Relaxed structures from a DFT study of these cases:
- F in place of one Si atom in the top plane of the Si/Ti-terminated C54-TiSi2(131) surface; axes a < b < c
- F in place of one Si atom 0.5 Å below the Si/Ti-terminated C54-TiSi2(131) surface; axes a < b < c
- F in place of one Si atom 2.8 Å below the Si/Ti-terminated C54-TiSi2(131) surface; axes a < b < c
- F in place of one Si atom 4.6 Å below the Si/Ti-terminated C54-TiSi2(131) surface; axes a < b < c

They can include metastable forms, forms that only their symmetry keeps from distorting, and reference structures, such as a clean host or a free molecule. Many lattices were held, and may come from another functional. Learned potentials proposed many of the starting structures, and made any amorphous part.

A slab (1 F, 39 Si and 20 Ti atoms), relaxed in rev-vdW-DF2 with the first 18 atoms held:
60
Lattice="8.3057 0 0 -4.139 8.8658 0 0 0 23.3" pbc="T T F"
Si -1.577 3.965 5.5
Si 1.216 3.954 5.54
Ti 3.972 3.96 5.52
Ti -2.25 8.393 5.52
Si 0.507 8.398 5.5
Si 3.299 8.387 5.54
Si 0.493 1.588 6.075
Si 3.285 1.577 6.115
Ti 6.042 1.582 6.095
Ti -0.18 6.015 6.095
Si 2.576 6.021 6.075
Si 5.368 6.01 6.115
Ti -0.194 3.316 7.821
Si 2.562 3.321 7.801
Si 5.355 3.31 7.841
Si -0.868 7.743 7.841
Ti 1.889 7.749 7.821
Si 4.646 7.754 7.801
Si 4.61 0.958 8.325
Si -1.615 5.39 8.322
Ti 1.865 0.941 8.367
Si 7.422 0.933 8.383
Si 1.198 5.366 8.383
Ti 3.947 5.375 8.362
Si 1.185 2.659 10.138
Ti 3.952 2.672 10.105
Si 6.705 2.67 10.09
Ti -2.269 7.104 10.111
Si 0.477 7.106 10.088
Si 3.264 7.099 10.123
Si 0.468 0.292 10.677
Si 3.251 0.296 10.698
Ti 5.998 0.294 10.691
Ti -0.213 4.735 10.685
Si 2.55 4.739 10.663
Si 5.329 4.736 10.677
Ti -0.209 2.04 12.398
Si 2.541 2.038 12.381
Si 5.316 2.023 12.421
Ti 1.866 6.472 12.405
Si 4.628 6.476 12.395
Si -0.89 6.465 12.463
Si -1.63 4.078 12.967
Ti 3.93 4.104 12.975
Ti -2.289 8.534 13.025
Si 0.431 8.522 12.97
Si 1.213 4.076 13.068
Si 3.304 8.496 13.051
Si 6.673 1.481 14.542
Si 0.374 5.87 14.568
Si 1.166 1.444 14.675
Ti -2.292 5.831 14.651
Si 3.24 5.834 14.714
Ti 3.981 1.343 14.805
Ti -0.245 3.46 15.227
Si 2.548 3.502 15.247
Si 4.526 7.898 15.236
Ti 1.756 7.964 15.223
Si 5.283 3.512 15.268
F 4.495 0.066 16.289

A slab (1 F, 39 Si and 20 Ti atoms), relaxed in rev-vdW-DF2 with the first 18 atoms held:
60
Lattice="8.3057 0 0 -4.139 8.8658 0 0 0 23.3" pbc="T T F"
Si -1.577 3.965 5.5
Si 1.216 3.954 5.54
Ti 3.972 3.96 5.52
Ti -2.25 8.393 5.52
Si 0.507 8.398 5.5
Si 3.299 8.387 5.54
Si 0.493 1.588 6.075
Si 3.285 1.577 6.115
Ti 6.042 1.582 6.095
Ti -0.18 6.015 6.095
Si 2.576 6.021 6.075
Si 5.368 6.01 6.115
Ti -0.194 3.316 7.821
Si 2.562 3.321 7.801
Si 5.355 3.31 7.841
Si -0.868 7.743 7.841
Ti 1.889 7.749 7.821
Si 4.646 7.754 7.801
Si 4.609 0.957 8.334
Si -1.614 5.394 8.314
Ti 1.868 0.94 8.361
Si 7.424 0.932 8.376
Si 1.203 5.364 8.388
Ti 3.947 5.376 8.361
Si 1.197 2.66 10.135
Ti 3.941 2.67 10.123
Si 6.702 2.663 10.07
Ti -2.268 7.109 10.105
Si 0.492 7.109 10.103
Si 3.272 7.096 10.139
Ti -0.215 4.724 10.647
Si 0.469 0.302 10.662
Si 3.253 0.304 10.713
Ti 6.018 0.297 10.697
Si 2.55 4.747 10.664
Si 5.334 4.73 10.66
Ti -0.236 2.017 12.399
Si 5.331 2.005 12.442
Si -0.854 6.449 12.431
Si 4.656 6.459 12.363
Si 2.492 2.034 12.49
Ti 1.902 6.449 12.496
Si 1.128 4.047 12.918
Si -1.636 4.087 12.855
Ti 3.92 4.092 13.012
Ti -2.268 8.517 12.982
Si 0.462 8.517 12.957
Si 3.356 8.497 13.072
Ti -2.258 5.797 14.627
Ti 3.922 1.399 14.705
Si 0.313 5.898 14.673
Si 6.734 1.338 14.75
Si 3.412 5.895 14.76
Si 5.503 3.434 15.025
Ti -0.242 3.45 15.13
Si 2.315 3.761 15.156
Ti 1.824 7.888 15.219
Si -3.616 7.97 15.229
Si -1.064 7.96 15.319
F 3.007 2.488 16.274

A slab (1 F, 39 Si and 20 Ti atoms), relaxed in rev-vdW-DF2 with the first 18 atoms held:
60
Lattice="8.3057 0 0 -4.139 8.8658 0 0 0 23.3" pbc="T T F"
Si -1.577 3.965 5.5
Si 1.216 3.954 5.54
Ti 3.972 3.96 5.52
Ti -2.25 8.393 5.52
Si 0.507 8.398 5.5
Si 3.299 8.387 5.54
Si 0.493 1.588 6.075
Si 3.285 1.577 6.115
Ti 6.042 1.582 6.095
Ti -0.18 6.015 6.095
Si 2.576 6.021 6.075
Si 5.368 6.01 6.115
Ti -0.194 3.316 7.821
Si 2.562 3.321 7.801
Si 5.355 3.31 7.841
Si -0.868 7.743 7.841
Ti 1.889 7.749 7.821
Si 4.646 7.754 7.801
Si 4.609 0.957 8.323
Si -1.613 5.388 8.326
Ti 1.866 0.939 8.358
Si 7.422 0.933 8.387
Si 1.196 5.365 8.375
Ti 3.949 5.378 8.359
Si 1.179 2.665 10.129
Ti 3.94 2.668 10.109
Si 6.694 2.677 10.075
Ti -2.273 7.112 10.101
Si 0.494 7.093 10.101
Si 3.28 7.093 10.139
Si 0.478 0.294 10.699
Si 3.272 0.282 10.669
Ti 6.018 0.295 10.698
Ti -0.212 4.725 10.694
Si 2.549 4.747 10.654
Si 5.335 4.739 10.687
Si 2.527 2.035 12.284
Si 5.343 2.019 12.441
Ti -0.27 2.053 12.38
Ti 1.888 6.461 12.44
Si 4.653 6.497 12.395
Si -0.863 6.463 12.454
Ti 3.929 4.093 12.949
Si 1.217 4.008 13.042
Si -1.643 4.106 12.95
Si 0.461 8.525 12.967
Si 3.351 8.507 13.114
Ti -2.265 8.555 13.178
Ti 3.791 1.401 14.63
Si 6.598 1.426 14.684
Ti -2.271 5.841 14.68
Si 0.457 5.788 14.74
Si 3.319 5.803 14.7
F 1.756 1.023 14.868
Ti -0.185 3.381 15.182
Si 5.263 3.472 15.249
Ti 1.896 7.909 15.235
Si 2.541 3.655 15.292
Si -0.689 7.777 15.334
Si 4.456 7.698 15.468

A slab (1 F, 39 Si and 20 Ti atoms), relaxed in rev-vdW-DF2 with the first 18 atoms held:
60
Lattice="8.3057 0 0 -4.139 8.8658 0 0 0 23.3" pbc="T T F"
Si -1.577 3.965 5.5
Si 1.216 3.954 5.54
Ti 3.972 3.96 5.52
Ti -2.25 8.393 5.52
Si 0.507 8.398 5.5
Si 3.299 8.387 5.54
Si 0.493 1.588 6.075
Si 3.285 1.577 6.115
Ti 6.042 1.582 6.095
Ti -0.18 6.015 6.095
Si 2.576 6.021 6.075
Si 5.368 6.01 6.115
Ti -0.194 3.316 7.821
Si 2.562 3.321 7.801
Si 5.355 3.31 7.841
Si -0.868 7.743 7.841
Ti 1.889 7.749 7.821
Si 4.646 7.754 7.801
Si 4.607 0.958 8.334
Si -1.612 5.388 8.32
Ti 1.868 0.938 8.365
Si 7.422 0.934 8.381
Si 1.2 5.365 8.388
Ti 3.949 5.374 8.364
Si 1.188 2.653 10.14
Ti 3.949 2.669 10.136
Si 6.707 2.666 10.086
Ti -2.267 7.11 10.103
Si 0.485 7.103 10.103
Si 3.272 7.093 10.134
Si 0.47 0.295 10.671
Si 3.25 0.299 10.715
Ti 6.018 0.291 10.69
Ti -0.204 4.716 10.675
Si 2.536 4.737 10.659
Si 5.349 4.733 10.674
Ti -0.237 2.02 12.395
Si 4.649 6.467 12.387
Si 2.489 2.037 12.501
Si 5.348 1.992 12.47
Si -0.862 6.431 12.454
Ti 1.897 6.463 12.46
Si -1.643 4.06 12.935
Ti 3.926 4.101 12.904
Si 1.169 4.065 13.03
Ti -2.273 8.515 12.992
Si 0.453 8.501 12.954
Si 3.353 8.514 13.101
Ti 3.928 1.357 14.682
Si 6.632 1.427 14.662
Ti -2.274 5.759 14.659
Si 0.35 5.872 14.671
Si 3.351 5.78 14.753
Si 2.547 3.494 15.113
Si -3.668 7.861 15.24
Ti 1.835 7.89 15.236
Si 5.201 3.485 15.253
Si -1.088 7.953 15.337
Ti -0.212 3.438 15.395
F -0.153 3.255 17.183

A slab (1 F, 39 Si and 20 Ti atoms), relaxed in rev-vdW-DF2 with the first 18 atoms held:
60
Lattice="8.3057 0 0 -4.139 8.8658 0 0 0 23.3" pbc="T T F"
Si -1.577 3.965 5.5
Si 1.216 3.954 5.54
Ti 3.972 3.96 5.52
Ti -2.25 8.393 5.52
Si 0.507 8.398 5.5
Si 3.299 8.387 5.54
Si 0.493 1.588 6.075
Si 3.285 1.577 6.115
Ti 6.042 1.582 6.095
Ti -0.18 6.015 6.095
Si 2.576 6.021 6.075
Si 5.368 6.01 6.115
Ti -0.194 3.316 7.821
Si 2.562 3.321 7.801
Si 5.355 3.31 7.841
Si -0.868 7.743 7.841
Ti 1.889 7.749 7.821
Si 4.646 7.754 7.801
Ti 1.864 0.939 8.345
Si 4.604 0.965 8.329
Si -1.616 5.387 8.31
Si 7.421 0.928 8.363
Si 1.206 5.362 8.369
Ti 3.949 5.376 8.354
Si 1.187 2.654 10.094
Si 6.732 2.669 10.07
Ti -2.261 7.1 10.101
Si 0.509 7.088 10.087
Si 3.268 7.101 10.139
Ti 4.003 2.643 10.187
Si 0.466 0.301 10.646
Si 2.572 4.712 10.637
Si 3.263 0.27 10.685
Ti 5.993 0.323 10.747
Ti -0.188 4.709 10.68
Si 5.376 4.74 10.678
Si 2.327 2.074 12.298
F 4.934 2.185 12.33
Ti -0.209 2.048 12.414
Si -0.924 6.411 12.401
Ti 1.923 6.41 12.419
Si 4.633 6.471 12.377
Ti 3.969 4.031 12.905
Si 0.422 8.289 12.943
Ti -2.274 8.53 12.936
Si -1.548 4.157 12.992
Si 3.28 8.521 13.024
Si 1.186 4.095 13.077
Ti 3.979 1.439 14.291
Si 1.278 1.407 14.709
Si 6.627 1.455 14.716
Si 3.335 5.809 14.69
Ti -2.263 5.86 14.681
Si 0.396 5.886 14.75
Ti -0.216 3.43 15.224
Si 5.32 3.474 15.199
Ti 1.838 7.915 15.182
Si -3.682 7.969 15.219
Si -0.929 8.034 15.217
Si 2.639 3.423 15.253

A slab (1 F, 39 Si and 20 Ti atoms), relaxed in rev-vdW-DF2 with the first 18 atoms held:
60
Lattice="8.3057 0 0 -4.139 8.8658 0 0 0 23.3" pbc="T T F"
Si -1.577 3.965 5.5
Si 1.216 3.954 5.54
Ti 3.972 3.96 5.52
Ti -2.25 8.393 5.52
Si 0.507 8.398 5.5
Si 3.299 8.387 5.54
Si 0.493 1.588 6.075
Si 3.285 1.577 6.115
Ti 6.042 1.582 6.095
Ti -0.18 6.015 6.095
Si 2.576 6.021 6.075
Si 5.368 6.01 6.115
Ti -0.194 3.316 7.821
Si 2.562 3.321 7.801
Si 5.355 3.31 7.841
Si -0.868 7.743 7.841
Ti 1.889 7.749 7.821
Si 4.646 7.754 7.801
Si 4.605 0.953 8.324
Si -1.617 5.391 8.322
Ti 1.867 0.942 8.37
Si 7.443 0.918 8.364
Si 1.2 5.363 8.384
Ti 3.949 5.372 8.371
Si 6.734 2.7 9.969
Ti 3.964 2.667 10.119
Ti -2.268 7.094 10.122
Si 0.506 7.099 10.107
Si 3.272 7.099 10.143
Si 1.205 2.659 10.15
Si 0.458 0.316 10.664
Si 3.269 0.287 10.698
Ti -0.208 4.715 10.698
Si 2.557 4.733 10.666
Ti 6.022 0.332 10.776
Si 5.358 4.685 10.77
F 5.757 1.682 12.323
Ti -0.291 2.025 12.43
Si 2.564 2.071 12.355
Si -0.946 6.417 12.424
Ti 1.897 6.436 12.433
Si 4.639 6.482 12.388
Ti 3.915 4.136 13.045
Si -1.613 4.176 12.993
Si 0.363 8.309 13.01
Ti -2.273 8.543 12.959
Si 1.21 4.06 13.085
Si 3.37 8.435 13.125
Ti 3.989 1.43 14.503
Si 1.28 1.438 14.678
Ti -2.289 5.891 14.712
Si 0.37 5.912 14.745
Si 3.261 5.888 14.714
Si 6.687 1.43 14.968
Si 5.423 3.475 15.138
Ti -0.211 3.474 15.237
Ti 1.812 7.938 15.191
Si 2.517 3.437 15.336
Si -3.662 8.002 15.29
Si -0.962 8.021 15.302

A slab (1 F, 39 Si and 20 Ti atoms), relaxed in rev-vdW-DF2 with the first 18 atoms held:
60
Lattice="8.3057 0 0 -4.139 8.8658 0 0 0 23.3" pbc="T T F"
Si -1.577 3.965 5.5
Si 1.216 3.954 5.54
Ti 3.972 3.96 5.52
Ti -2.25 8.393 5.52
Si 0.507 8.398 5.5
Si 3.299 8.387 5.54
Si 0.493 1.588 6.075
Si 3.285 1.577 6.115
Ti 6.042 1.582 6.095
Ti -0.18 6.015 6.095
Si 2.576 6.021 6.075
Si 5.368 6.01 6.115
Ti -0.194 3.316 7.821
Si 2.562 3.321 7.801
Si 5.355 3.31 7.841
Si -0.868 7.743 7.841
Ti 1.889 7.749 7.821
Si 4.646 7.754 7.801
Si -1.598 5.421 8.18
Si 7.44 0.908 8.344
Si 4.609 0.95 8.319
Ti 1.87 0.938 8.365
Si 1.217 5.354 8.38
Ti 3.946 5.37 8.355
Si 6.797 2.53 10.032
Si 1.214 2.698 10.136
Ti 3.98 2.682 10.107
Si 0.475 7.072 10.09
Si 3.286 7.085 10.143
Ti -2.26 7.026 10.167
Si 0.474 0.312 10.658
Si 3.252 0.301 10.676
Ti 6.002 0.255 10.688
Ti -0.309 4.723 10.669
Si 2.661 4.751 10.725
F 5.82 5.042 10.659
Ti -0.234 2.046 12.424
Si 2.515 2.058 12.382
Si 5.315 2.052 12.414
Si -0.829 6.46 12.539
Ti 1.835 6.474 12.468
Si 4.475 6.542 12.548
Ti -2.314 8.547 12.941
Si -1.666 4.051 12.996
Si 0.425 8.544 12.954
Si 3.208 8.547 13.047
Si 1.183 4.07 13.091
Ti 3.872 4.096 13.108
Ti -2.35 5.812 14.615
Si 1.186 1.394 14.705
Ti 3.892 1.414 14.658
Si 6.538 1.462 14.667
Si 0.314 5.861 14.717
Si 3.195 5.851 14.817
Si 4.568 7.928 15.201
Ti -0.297 3.436 15.267
Si 2.427 3.483 15.323
Ti 1.745 7.911 15.254
Si -1.037 7.951 15.268
Si 5.272 3.502 15.352
